Relaxed structures from a DFT study of these cases:
- the reaction C6H6N* + H2O → aniline + OH* at a full inhibitor layer of aniline (bound by aniline → C6H6N* + ½ H2; 1.9 per nm²) on bare Ru(0001)
- H2O adsorbed on a full inhibitor layer of aniline (bound by aniline → C6H6N* + ½ H2; 1.9 per nm²) on bare Ru(0001)

They can include metastable forms and reference structures, such as a clean host or a free molecule. Learned potentials proposed many of the starting structures, and made any amorphous part.

A slab (C18H20N3ORu100), relaxed in r2SCAN+rVV10 with the first 50 atoms held:
142
Lattice="13.485 0 0 -6.7425 11.6784 0 0 0 25" pbc="T T F"
Ru 0 1.557 6
Ru 2.697 1.557 6
Ru 5.394 1.557 6
Ru 8.091 1.557 6
Ru 10.788 1.557 6
Ru -1.349 3.893 6
Ru 1.348 3.893 6
Ru 4.045 3.893 6
Ru 6.742 3.893 6
Ru 9.439 3.893 6
Ru -2.697 6.229 6
Ru 0 6.229 6
Ru 2.697 6.229 6
Ru 5.394 6.229 6
Ru 8.091 6.229 6
Ru -4.046 8.564 6
Ru -1.349 8.564 6
Ru 1.348 8.564 6
Ru 4.045 8.564 6
Ru 6.742 8.564 6
Ru -5.394 10.9 6
Ru -2.697 10.9 6
Ru 0 10.9 6
Ru 2.697 10.9 6
Ru 5.394 10.9 6
Ru 1.348 0.779 8.126
Ru 4.045 0.779 8.126
Ru 6.742 0.779 8.126
Ru 9.439 0.779 8.126
Ru 12.136 0.779 8.126
Ru 0 3.114 8.126
Ru 2.697 3.114 8.126
Ru 5.394 3.114 8.126
Ru 8.091 3.114 8.126
Ru 10.788 3.114 8.126
Ru -1.349 5.45 8.126
Ru 1.348 5.45 8.126
Ru 4.045 5.45 8.126
Ru 6.742 5.45 8.126
Ru 9.439 5.45 8.126
Ru -2.697 7.786 8.126
Ru 0 7.786 8.126
Ru 2.697 7.786 8.126
Ru 5.394 7.786 8.126
Ru 8.091 7.786 8.126
Ru -4.046 10.121 8.126
Ru -1.349 10.121 8.126
Ru 1.348 10.121 8.126
Ru 4.045 10.121 8.126
Ru 6.742 10.121 8.126
Ru 2.691 1.564 10.236
Ru -1.349 3.889 10.232
Ru 1.347 3.902 10.244
Ru 4.051 3.891 10.25
Ru 5.397 6.231 10.223
Ru -1.347 8.558 10.242
Ru 4.038 8.567 10.244
Ru 6.746 8.565 10.245
Ru -2.692 10.904 10.226
Ru -0.001 1.556 10.253
Ru 5.396 1.551 10.26
Ru 8.097 1.557 10.26
Ru 10.795 1.563 10.255
Ru 6.743 3.885 10.257
Ru 9.436 3.9 10.257
Ru -2.707 6.227 10.262
Ru 0.006 6.216 10.265
Ru 2.698 6.232 10.26
Ru 8.083 6.232 10.276
Ru -4.042 8.564 10.262
Ru 1.352 8.563 10.251
Ru -5.385 10.902 10.254
Ru -0.003 10.9 10.255
Ru 2.703 10.915 10.256
Ru 5.402 10.903 10.256
Ru 9.465 0.738 12.285
Ru 12.161 0.732 12.307
Ru 1.359 0.773 12.287
Ru 4.027 0.837 12.347
Ru 6.779 0.759 12.33
Ru 0.037 3.069 12.349
Ru 2.707 3.129 12.267
Ru 5.384 3.121 12.283
Ru 8.09 3.088 12.33
Ru 4.048 5.443 12.319
Ru 6.76 5.425 12.331
Ru -1.354 5.481 12.318
Ru 9.449 5.466 12.293
Ru -2.684 7.768 12.291
Ru 0.028 7.806 12.275
Ru 2.669 7.838 12.301
Ru 5.384 7.835 12.31
Ru 8.104 7.803 12.349
Ru -4.039 10.128 12.318
Ru -1.315 10.088 12.329
Ru 1.401 10.099 12.284
Ru 4.036 10.167 12.293
Ru 6.727 10.159 12.282
Ru 10.789 3.112 12.357
Ru 1.363 5.481 12.36
C 2.969 0.142 14.421
C -0.932 2.46 14.419
C 0.029 4.756 14.448
C 5.53 4.89 14.436
C 4.283 7.004 14.401
C 6.77 7.049 14.436
C 5.507 7.758 14.443
C -2.684 9.62 14.438
C 5.451 0.008 14.454
N 6.671 0.636 14.503
C 4.243 0.803 14.481
O 7.923 2.9 14.543
C 11.21 2.993 14.49
C 0.209 3.317 14.471
C -2.448 4.411 14.469
C -1.313 5.305 14.47
N 1.152 5.523 14.497
C 4.271 5.572 14.469
C 6.77 5.602 14.477
N 7.929 7.766 14.485
C -1.386 10.241 14.477
C -3.887 10.387 14.473
H 7.334 2.056 14.648
H 2.089 0.718 14.71
H -0.803 1.417 14.707
H 5.554 3.836 14.717
H 0.902 6.491 14.706
H 3.362 7.527 14.669
H -2.749 8.567 14.716
H 0.654 11.629 14.713
H 8.798 2.634 14.848
H 10.079 4.815 14.794
H 8.693 7.147 14.76
H 5.504 8.764 14.849
H -4.79 9.921 14.849
H 4.313 1.801 14.9
H 1.154 2.96 14.868
H 3.382 5.085 14.854
H 7.642 5.1 14.875
H -1.437 6.294 14.904
H -0.549 9.689 14.893
H 10.489 2.351 14.985

A slab (C18H20N3ORu100), relaxed in r2SCAN+rVV10 with the first 50 atoms held:
142
Lattice="13.485 0 0 -6.7425 11.6784 0 0 0 25" pbc="T T F"
Ru 0 1.557 6
Ru 2.697 1.557 6
Ru 5.394 1.557 6
Ru 8.091 1.557 6
Ru 10.788 1.557 6
Ru -1.349 3.893 6
Ru 1.348 3.893 6
Ru 4.045 3.893 6
Ru 6.742 3.893 6
Ru 9.439 3.893 6
Ru -2.697 6.229 6
Ru 0 6.229 6
Ru 2.697 6.229 6
Ru 5.394 6.229 6
Ru 8.091 6.229 6
Ru -4.046 8.564 6
Ru -1.349 8.564 6
Ru 1.348 8.564 6
Ru 4.045 8.564 6
Ru 6.742 8.564 6
Ru -5.394 10.9 6
Ru -2.697 10.9 6
Ru 0 10.9 6
Ru 2.697 10.9 6
Ru 5.394 10.9 6
Ru 1.348 0.779 8.126
Ru 4.045 0.779 8.126
Ru 6.742 0.779 8.126
Ru 9.439 0.779 8.126
Ru 12.136 0.779 8.126
Ru 0 3.114 8.126
Ru 2.697 3.114 8.126
Ru 5.394 3.114 8.126
Ru 8.091 3.114 8.126
Ru 10.788 3.114 8.126
Ru -1.349 5.45 8.126
Ru 1.348 5.45 8.126
Ru 4.045 5.45 8.126
Ru 6.742 5.45 8.126
Ru 9.439 5.45 8.126
Ru -2.697 7.786 8.126
Ru 0 7.786 8.126
Ru 2.697 7.786 8.126
Ru 5.394 7.786 8.126
Ru 8.091 7.786 8.126
Ru -4.046 10.121 8.126
Ru -1.349 10.121 8.126
Ru 1.348 10.121 8.126
Ru 4.045 10.121 8.126
Ru 6.742 10.121 8.126
Ru -0.005 1.551 10.247
Ru 2.689 1.561 10.244
Ru 8.097 1.555 10.243
Ru -1.352 3.893 10.224
Ru 1.345 3.904 10.248
Ru 4.053 3.893 10.242
Ru 6.742 3.888 10.244
Ru 9.438 3.905 10.25
Ru 5.4 6.228 10.227
Ru -1.345 8.56 10.24
Ru 4.043 8.566 10.239
Ru -2.689 10.9 10.231
Ru 5.399 1.549 10.258
Ru 10.8 1.559 10.261
Ru -2.707 6.232 10.264
Ru 0.002 6.218 10.267
Ru 2.693 6.231 10.256
Ru 8.084 6.233 10.277
Ru -4.046 8.568 10.269
Ru 1.346 8.567 10.257
Ru 6.745 8.569 10.259
Ru -5.385 10.906 10.253
Ru -0.002 10.906 10.258
Ru 2.701 10.906 10.26
Ru 5.393 10.903 10.258
Ru 1.362 0.793 12.278
Ru 4.039 0.831 12.318
Ru 6.784 0.812 12.344
Ru 9.452 0.754 12.288
Ru 12.126 0.752 12.304
Ru 0.037 3.08 12.321
Ru 2.707 3.118 12.264
Ru 5.405 3.125 12.288
Ru 8.12 3.092 12.266
Ru 10.771 3.109 12.345
Ru -1.36 5.487 12.33
Ru 4.037 5.451 12.334
Ru 9.45 5.465 12.301
Ru -2.677 7.786 12.291
Ru 0.035 7.8 12.278
Ru 2.66 7.825 12.293
Ru 5.37 7.799 12.289
Ru -4.021 10.132 12.321
Ru 1.4 10.108 12.292
Ru 4.018 10.151 12.292
Ru 6.739 10.164 12.319
Ru 6.78 5.393 12.368
Ru 1.359 5.464 12.357
Ru 8.094 7.791 12.354
Ru -1.302 10.073 12.378
C 5.522 0.126 14.447
C 4.218 0.767 14.446
C -1.154 2.502 14.42
C 5.696 4.622 14.416
C 0.019 4.701 14.445
C 4.176 6.563 14.422
C 6.646 6.92 14.438
C 5.307 7.473 14.41
C -3.71 11.635 14.412
N 6.632 0.916 14.486
C 11.049 3.146 14.498
C 0.07 3.251 14.454
C -2.474 4.575 14.462
C 4.355 5.157 14.478
C -1.271 5.362 14.483
N 1.194 5.388 14.495
C 6.835 5.494 14.511
N 7.707 7.802 14.506
C -2.344 9.583 14.453
C -3.646 10.205 14.46
O 6.851 10.219 14.512
C -1.145 10.355 14.514
H 2.086 0.415 14.703
H 12.378 1.447 14.693
H 5.852 3.578 14.699
H 1.003 6.361 14.737
H 3.219 6.967 14.742
H 7.193 9.23 14.67
H 7.444 0.369 14.77
H 3.54 4.544 14.846
H 10.084 5.067 14.754
H -2.293 8.537 14.755
H 5.933 10.286 14.802
H 4.168 1.764 14.872
H 10.21 2.597 14.91
H 0.967 2.802 14.868
H 7.766 5.114 14.92
H -1.305 6.363 14.903
H 8.525 7.362 14.92
H 5.157 8.421 14.914
H -4.454 9.674 14.938
H -0.229 9.916 14.898

A slab (C12H13N2ORu100), relaxed in r2SCAN+rVV10 with the first 50 atoms held:
128
Lattice="13.485 0 0 -6.7425 11.6784 0 0 0 25" pbc="T T F"
Ru 0 1.557 6
Ru 2.697 1.557 6
Ru 5.394 1.557 6
Ru 8.091 1.557 6
Ru 10.788 1.557 6
Ru -1.349 3.893 6
Ru 1.348 3.893 6
Ru 4.045 3.893 6
Ru 6.742 3.893 6
Ru 9.439 3.893 6
Ru -2.697 6.229 6
Ru 0 6.229 6
Ru 2.697 6.229 6
Ru 5.394 6.229 6
Ru 8.091 6.229 6
Ru -4.046 8.564 6
Ru -1.349 8.564 6
Ru 1.348 8.564 6
Ru 4.045 8.564 6
Ru 6.742 8.564 6
Ru -5.394 10.9 6
Ru -2.697 10.9 6
Ru 0 10.9 6
Ru 2.697 10.9 6
Ru 5.394 10.9 6
Ru 1.348 0.779 8.126
Ru 4.045 0.779 8.126
Ru 6.742 0.779 8.126
Ru 9.439 0.779 8.126
Ru 12.136 0.779 8.126
Ru 0 3.114 8.126
Ru 2.697 3.114 8.126
Ru 5.394 3.114 8.126
Ru 8.091 3.114 8.126
Ru 10.788 3.114 8.126
Ru -1.349 5.45 8.126
Ru 1.348 5.45 8.126
Ru 4.045 5.45 8.126
Ru 6.742 5.45 8.126
Ru 9.439 5.45 8.126
Ru -2.697 7.786 8.126
Ru 0 7.786 8.126
Ru 2.697 7.786 8.126
Ru 5.394 7.786 8.126
Ru 8.091 7.786 8.126
Ru -4.046 10.121 8.126
Ru -1.349 10.121 8.126
Ru 1.348 10.121 8.126
Ru 4.045 10.121 8.126
Ru 6.742 10.121 8.126
Ru 0.002 1.552 10.241
Ru 2.697 1.558 10.249
Ru 8.097 1.567 10.248
Ru 10.797 1.559 10.247
Ru -1.345 3.892 10.224
Ru 1.349 3.895 10.249
Ru -2.704 6.233 10.246
Ru 5.393 6.23 10.225
Ru -1.344 8.568 10.248
Ru 4.034 8.572 10.248
Ru 6.746 8.566 10.249
Ru -0.001 10.905 10.249
Ru 5.397 1.553 10.253
Ru 4.05 3.889 10.261
Ru 6.746 3.885 10.25
Ru 9.431 3.895 10.251
Ru 0.002 6.223 10.261
Ru 2.693 6.232 10.261
Ru 8.084 6.236 10.274
Ru -4.045 8.568 10.257
Ru 1.347 8.565 10.26
Ru -5.386 10.901 10.253
Ru -2.694 10.901 10.259
Ru 2.7 10.911 10.264
Ru 5.399 10.903 10.261
Ru 1.39 0.75 12.292
Ru 6.735 0.747 12.286
Ru 9.428 0.743 12.295
Ru 12.159 0.733 12.312
Ru 4.037 0.784 12.308
Ru 0.035 3.074 12.33
Ru 2.72 3.072 12.288
Ru 5.386 3.065 12.299
Ru 10.796 3.111 12.314
Ru 4.047 5.444 12.318
Ru 6.758 5.419 12.326
Ru -1.362 5.488 12.319
Ru 9.452 5.469 12.29
Ru -2.682 7.818 12.283
Ru -0.007 7.834 12.29
Ru 2.667 7.838 12.304
Ru 5.382 7.828 12.309
Ru -4.018 10.14 12.3
Ru -1.342 10.12 12.31
Ru 1.356 10.119 12.304
Ru 4.025 10.165 12.295
Ru 6.746 10.164 12.291
Ru 8.085 3.07 12.351
Ru 1.356 5.47 12.358
Ru 8.116 7.811 12.35
O 8.121 2.855 14.34
C -1.107 2.491 14.421
C -2.494 4.517 14.436
C -0.009 4.727 14.444
C 5.554 4.878 14.433
C 4.308 6.992 14.415
C 6.801 7.033 14.434
C 5.533 7.739 14.443
C 11.075 3.093 14.47
C 0.087 3.278 14.463
C -1.318 5.349 14.472
N 1.149 5.443 14.484
C 4.294 5.559 14.468
C 6.798 5.582 14.476
N 7.945 7.773 14.464
H 7.51 2.161 14.618
H 12.457 1.436 14.694
H 5.572 3.817 14.69
H 10.036 4.962 14.719
H 0.944 6.413 14.731
H 3.391 7.518 14.69
H 10.221 2.535 14.833
H 7.67 5.051 14.844
H 8.734 7.209 14.778
H 5.539 8.746 14.845
H 1.002 2.854 14.862
H 3.408 5.064 14.85
H -1.394 6.351 14.884

A slab (C12H13N2ORu100), relaxed in r2SCAN+rVV10 with the first 50 atoms held:
128
Lattice="13.485 0 0 -6.7425 11.6784 0 0 0 25" pbc="T T F"
Ru 0 1.557 6
Ru 2.697 1.557 6
Ru 5.394 1.557 6
Ru 8.091 1.557 6
Ru 10.788 1.557 6
Ru -1.348 3.893 6
Ru 1.348 3.893 6
Ru 4.045 3.893 6
Ru 6.742 3.893 6
Ru 9.44 3.893 6
Ru -2.697 6.228 6
Ru 0 6.228 6
Ru 2.697 6.228 6
Ru 5.394 6.228 6
Ru 8.091 6.228 6
Ru -4.045 8.564 6
Ru -1.348 8.564 6
Ru 1.348 8.564 6
Ru 4.045 8.564 6
Ru 6.742 8.564 6
Ru -5.394 10.9 6
Ru -2.697 10.9 6
Ru 0 10.9 6
Ru 2.697 10.9 6
Ru 5.394 10.9 6
Ru 1.348 0.779 8.126
Ru 4.045 0.779 8.126
Ru 6.742 0.779 8.126
Ru 9.44 0.779 8.126
Ru 12.136 0.779 8.126
Ru 0 3.114 8.126
Ru 2.697 3.114 8.126
Ru 5.394 3.114 8.126
Ru 8.091 3.114 8.126
Ru 10.788 3.114 8.126
Ru -1.348 5.45 8.126
Ru 1.348 5.45 8.126
Ru 4.045 5.45 8.126
Ru 6.742 5.45 8.126
Ru 9.44 5.45 8.126
Ru -2.697 7.786 8.126
Ru 0 7.786 8.126
Ru 2.697 7.786 8.126
Ru 5.394 7.786 8.126
Ru 8.091 7.786 8.126
Ru -4.045 10.121 8.126
Ru -1.348 10.121 8.126
Ru 1.348 10.121 8.126
Ru 4.045 10.121 8.126
Ru 6.742 10.121 8.126
Ru 0 1.552 10.246
Ru 8.093 1.552 10.209
Ru -1.344 3.895 10.222
Ru -2.705 6.233 10.246
Ru 5.396 6.227 10.227
Ru 5.396 1.544 10.268
Ru 2.699 1.559 10.252
Ru 10.797 1.551 10.264
Ru 1.348 3.895 10.25
Ru 4.048 3.893 10.256
Ru 6.744 3.888 10.251
Ru 9.436 3.903 10.253
Ru 0 6.222 10.264
Ru 2.694 6.231 10.263
Ru 8.085 6.238 10.275
Ru -4.047 8.569 10.258
Ru -1.344 8.568 10.251
Ru 1.348 8.561 10.263
Ru 4.036 8.569 10.251
Ru 6.748 8.565 10.252
Ru -5.385 10.899 10.254
Ru -2.698 10.901 10.255
Ru -0.005 10.91 10.253
Ru 2.707 10.908 10.258
Ru 5.402 10.9 10.26
Ru 12.158 0.726 12.313
Ru 1.39 0.755 12.292
Ru 4.038 0.785 12.308
Ru 6.754 0.777 12.328
Ru 9.422 0.763 12.317
Ru 0.034 3.078 12.328
Ru 2.718 3.069 12.287
Ru 5.371 3.09 12.296
Ru 8.098 3.072 12.287
Ru 10.797 3.118 12.315
Ru 4.051 5.442 12.32
Ru 6.771 5.407 12.34
Ru -1.369 5.495 12.334
Ru 9.447 5.461 12.294
Ru -2.677 7.829 12.281
Ru -0.008 7.835 12.293
Ru 2.671 7.838 12.306
Ru 5.383 7.828 12.311
Ru -4.021 10.141 12.303
Ru -1.34 10.12 12.303
Ru 1.363 10.082 12.292
Ru 4.03 10.162 12.294
Ru 6.749 10.163 12.295
Ru 1.359 5.464 12.354
Ru 8.118 7.812 12.353
O 8.077 1.53 13.864
C -1.183 2.536 14.417
C -2.488 4.619 14.438
C 0.002 4.728 14.447
C 5.559 4.864 14.443
C 4.313 6.979 14.414
C 6.806 7.025 14.438
C 5.537 7.73 14.444
C 11.022 3.187 14.466
C 0.043 3.277 14.46
C -1.283 5.398 14.487
N 1.181 5.408 14.488
C 4.3 5.548 14.471
C 6.804 5.572 14.489
N 7.949 7.768 14.473
H 12.34 1.479 14.689
H 5.564 3.804 14.707
H 10.066 5.114 14.72
H 1.004 6.382 14.739
H 3.396 7.505 14.688
H 7.962 1.361 14.805
H 3.413 5.051 14.848
H 8.74 7.204 14.782
H 10.17 2.647 14.862
H 0.936 2.816 14.869
H 7.68 5.073 14.89
H -1.319 6.407 14.888
H 5.542 8.735 14.851

A slab (C18H18N3Ru100), relaxed in r2SCAN+rVV10 with the first 50 atoms held:
139
Lattice="13.485 0 0 -6.7425 11.6784 0 0 0 25" pbc="T T F"
Ru 0 1.557 6
Ru 2.697 1.557 6
Ru 5.394 1.557 6
Ru 8.091 1.557 6
Ru 10.788 1.557 6
Ru -1.349 3.893 6
Ru 1.348 3.893 6
Ru 4.045 3.893 6
Ru 6.742 3.893 6
Ru 9.439 3.893 6
Ru -2.697 6.229 6
Ru 0 6.229 6
Ru 2.697 6.229 6
Ru 5.394 6.229 6
Ru 8.091 6.229 6
Ru -4.046 8.564 6
Ru -1.349 8.564 6
Ru 1.348 8.564 6
Ru 4.045 8.564 6
Ru 6.742 8.564 6
Ru -5.394 10.9 6
Ru -2.697 10.9 6
Ru 0 10.9 6
Ru 2.697 10.9 6
Ru 5.394 10.9 6
Ru 1.348 0.779 8.126
Ru 4.045 0.779 8.126
Ru 6.742 0.779 8.126
Ru 9.439 0.779 8.126
Ru 12.136 0.779 8.126
Ru 0 3.114 8.126
Ru 2.697 3.114 8.126
Ru 5.394 3.114 8.126
Ru 8.091 3.114 8.126
Ru 10.788 3.114 8.126
Ru -1.349 5.45 8.126
Ru 1.348 5.45 8.126
Ru 4.045 5.45 8.126
Ru 6.742 5.45 8.126
Ru 9.439 5.45 8.126
Ru -2.697 7.786 8.126
Ru 0 7.786 8.126
Ru 2.697 7.786 8.126
Ru 5.394 7.786 8.126
Ru 8.091 7.786 8.126
Ru -4.046 10.121 8.126
Ru -1.349 10.121 8.126
Ru 1.348 10.121 8.126
Ru 4.045 10.121 8.126
Ru 6.742 10.121 8.126
Ru 2.692 1.562 10.24
Ru 8.097 1.555 10.248
Ru -1.35 3.891 10.226
Ru 1.348 3.901 10.25
Ru 4.052 3.892 10.246
Ru 6.744 3.882 10.247
Ru 9.44 3.9 10.245
Ru 5.397 6.228 10.225
Ru -1.343 8.555 10.239
Ru 4.041 8.566 10.246
Ru 6.747 8.563 10.248
Ru -2.695 10.907 10.226
Ru 5.401 1.543 10.277
Ru -0.004 1.553 10.255
Ru 10.798 1.557 10.263
Ru -2.706 6.231 10.258
Ru 0.008 6.218 10.267
Ru 2.7 6.231 10.265
Ru 8.083 6.234 10.277
Ru -4.042 8.564 10.264
Ru 1.353 8.566 10.261
Ru -5.388 10.903 10.255
Ru 0.003 10.906 10.252
Ru 2.702 10.91 10.258
Ru 5.399 10.901 10.257
Ru 12.152 0.721 12.315
Ru 1.348 0.778 12.293
Ru 4.022 0.832 12.348
Ru 9.446 0.762 12.293
Ru 0.036 3.083 12.32
Ru 2.707 3.12 12.27
Ru 5.415 3.113 12.293
Ru 8.105 3.094 12.27
Ru 10.769 3.106 12.347
Ru 4.051 5.436 12.325
Ru 6.775 5.405 12.34
Ru 9.444 5.448 12.294
Ru -1.36 5.489 12.325
Ru -2.677 7.781 12.29
Ru 0.035 7.801 12.279
Ru 2.67 7.839 12.306
Ru 5.388 7.828 12.315
Ru -4.045 10.129 12.318
Ru -1.31 10.09 12.316
Ru 1.395 10.103 12.294
Ru 4.04 10.162 12.294
Ru 6.724 10.158 12.284
Ru 6.786 0.79 12.366
Ru 1.363 5.465 12.362
Ru 8.111 7.791 12.354
C 2.936 0.049 14.446
C 5.431 0.055 14.448
C -1.169 2.502 14.424
C -0.009 4.709 14.444
C 5.492 4.866 14.446
C 4.303 7.012 14.409
C 6.794 6.989 14.447
C 5.546 7.729 14.448
C -2.594 9.595 14.41
C -1.331 10.282 14.447
N 6.643 0.677 14.493
C 4.171 0.776 14.498
C 11.031 3.138 14.498
C 0.049 3.259 14.454
C -2.5 4.566 14.453
C -1.302 5.363 14.478
N 1.164 5.398 14.498
C 6.757 5.54 14.491
C 4.254 5.58 14.476
N 7.961 7.691 14.492
C -3.842 10.295 14.472
H 2.02 0.575 14.72
H 12.367 1.446 14.693
H 5.474 3.811 14.723
H 10.052 5.05 14.743
H 0.981 6.371 14.748
H 3.398 7.561 14.68
H -2.602 8.538 14.689
H 6.533 1.648 14.783
H 8.722 7.065 14.757
H -4.715 9.773 14.847
H 4.175 1.78 14.912
H 10.194 2.585 14.91
H 0.949 2.818 14.871
H 7.616 5.02 14.904
H 3.353 5.109 14.854
H -1.345 6.364 14.899
H 5.574 8.734 14.856
H -0.459 9.79 14.865

A slab (C12H13N2ORu100), relaxed in r2SCAN+rVV10 with the first 50 atoms held:
128
Lattice="13.485 0 0 -6.7425 11.6784 0 0 0 25" pbc="T T F"
Ru 0 1.557 6
Ru 2.697 1.557 6
Ru 5.394 1.557 6
Ru 8.091 1.557 6
Ru 10.788 1.557 6
Ru -1.349 3.893 6
Ru 1.348 3.893 6
Ru 4.045 3.893 6
Ru 6.742 3.893 6
Ru 9.439 3.893 6
Ru -2.697 6.229 6
Ru 0 6.229 6
Ru 2.697 6.229 6
Ru 5.394 6.229 6
Ru 8.091 6.229 6
Ru -4.046 8.564 6
Ru -1.349 8.564 6
Ru 1.348 8.564 6
Ru 4.045 8.564 6
Ru 6.742 8.564 6
Ru -5.394 10.9 6
Ru -2.697 10.9 6
Ru 0 10.9 6
Ru 2.697 10.9 6
Ru 5.394 10.9 6
Ru 1.348 0.779 8.126
Ru 4.045 0.779 8.126
Ru 6.742 0.779 8.126
Ru 9.439 0.779 8.126
Ru 12.136 0.779 8.126
Ru 0 3.114 8.126
Ru 2.697 3.114 8.126
Ru 5.394 3.114 8.126
Ru 8.091 3.114 8.126
Ru 10.788 3.114 8.126
Ru -1.349 5.45 8.126
Ru 1.348 5.45 8.126
Ru 4.045 5.45 8.126
Ru 6.742 5.45 8.126
Ru 9.439 5.45 8.126
Ru -2.697 7.786 8.126
Ru 0 7.786 8.126
Ru 2.697 7.786 8.126
Ru 5.394 7.786 8.126
Ru 8.091 7.786 8.126
Ru -4.046 10.121 8.126
Ru -1.349 10.121 8.126
Ru 1.348 10.121 8.126
Ru 4.045 10.121 8.126
Ru 6.742 10.121 8.126
Ru -1.353 3.896 10.233
Ru 4.054 3.898 10.246
Ru -4.041 8.565 10.249
Ru -1.345 8.555 10.234
Ru 1.35 8.563 10.247
Ru 4.052 8.56 10.248
Ru 6.751 8.555 10.245
Ru -5.392 10.894 10.246
Ru -2.698 10.902 10.226
Ru 5.395 10.891 10.247
Ru 5.404 1.548 10.266
Ru -0.015 1.555 10.254
Ru 2.694 1.565 10.253
Ru 8.092 1.554 10.252
Ru 10.796 1.556 10.277
Ru 1.346 3.902 10.254
Ru 6.746 3.891 10.256
Ru 9.444 3.898 10.261
Ru -2.705 6.229 10.257
Ru 0.007 6.221 10.265
Ru 2.7 6.226 10.253
Ru 5.394 6.232 10.258
Ru 8.091 6.232 10.266
Ru -0.002 10.906 10.251
Ru 2.698 10.906 10.254
Ru 12.151 0.676 12.341
Ru 1.371 0.8 12.266
Ru 4.03 0.828 12.339
Ru 9.434 0.751 12.295
Ru 0.033 3.094 12.312
Ru 2.731 3.142 12.279
Ru 8.075 3.136 12.288
Ru 10.777 3.109 12.341
Ru 5.406 3.164 12.292
Ru -1.372 5.503 12.349
Ru 4.082 5.458 12.301
Ru 6.749 5.45 12.311
Ru 9.396 5.484 12.315
Ru -2.709 7.79 12.291
Ru 0.038 7.804 12.276
Ru 2.705 7.809 12.295
Ru 5.396 7.776 12.301
Ru 8.075 7.765 12.296
Ru -4.049 10.11 12.328
Ru -1.316 10.089 12.32
Ru 1.387 10.099 12.294
Ru 4.004 10.098 12.284
Ru 6.715 10.137 12.317
Ru 6.781 0.794 12.374
Ru 1.385 5.464 12.353
O 6.306 11.273 14.06
C 2.907 0.018 14.441
C 5.402 0.065 14.447
C 0.055 4.746 14.438
C -2.441 4.798 14.445
C -2.589 9.58 14.424
N 6.603 0.707 14.49
C 4.132 0.765 14.494
C -1.275 2.637 14.486
C -0.003 3.294 14.454
C 10.982 3.362 14.5
N 1.28 5.338 14.469
C -1.189 5.492 14.499
C -3.849 10.263 14.479
C -1.339 10.289 14.451
H 5.623 10.811 14.565
H 1.98 0.526 14.709
H 10.141 5.352 14.708
H -2.581 8.526 14.705
H 12.196 1.597 14.786
H 6.476 1.679 14.771
H 1.211 6.31 14.77
H 4.121 1.777 14.887
H 0.862 2.791 14.873
H 10.096 2.893 14.914
H -1.15 6.505 14.889
H -4.72 9.756 14.879
H -0.459 9.812 14.869
